Relaxed structures: K2AuCuTe2

In K2AuCuTe2, every Cu atom was replaced by Li or Ag. Each began in the structure of K2AuCuTe2, and the atoms and the lattice relaxed within its symmetry.

K2AuCuTe2 (C2/m), relaxed in PBEsol (GPAW):
{"group": "C2/m", "cell": {"a": 15.557, "b": 5.105, "c": 5.261, "beta": 91.06}, "sites": [["Au", "2c", 0, 0, 0.5], ["Cu", "2a", 0, 0, 0], ["K", "4i", 0.1359, 0.5, 0.2827], ["Te", "4i", 0.1389, 0, 0.7892]]}

K2AuCuTe2 (C2/m), relaxed in PBEsol+D3(BJ) (VASP):
{"group": "C2/m", "cell": {"a": 15.012, "b": 4.874, "c": 5.163, "beta": 94.59}, "sites": [["Au", "2c", 0, 0, 0.5], ["Cu", "2a", 0, 0, 0], ["K", "4i", 0.1364, 0.5, 0.3097], ["Te", "4i", 0.145, 0, 0.8172]]}

K2AuLiTe2 (C2/m), relaxed in PBEsol+D3(BJ) (VASP):
{"group": "C2/m", "cell": {"a": 15.8, "b": 4.862, "c": 5.122, "beta": 96.25}, "sites": [["Au", "2c", 0, 0, 0.5], ["K", "4i", 0.1482, 0.5, 0.3125], ["Li", "2a", 0, 0, 0], ["Te", "4i", 0.1429, 0, 0.8019]]}

K2AuAgTe2 (C2/m), relaxed in PBEsol+D3(BJ) (VASP):
{"group": "C2/m", "cell": {"a": 15.479, "b": 4.713, "c": 5.444, "beta": 94.6}, "sites": [["Ag", "2a", 0, 0, 0], ["Au", "2c", 0, 0, 0.5], ["K", "4i", 0.1404, 0.5, 0.2862], ["Te", "4i", 0.1449, 0, 0.7804]]}

K2AuAgTe2 (C2/m), relaxed in LDA (SIESTA):
{"group": "C2/m", "cell": {"a": 15.242, "b": 4.805, "c": 5.403, "beta": 97.18}, "sites": [["Ag", "2a", 0, 0, 0], ["Au", "2c", 0, 0, 0.5], ["K", "4i", 0.1344, 0.5, 0.31], ["Te", "4i", 0.1502, 0, 0.8052]]}
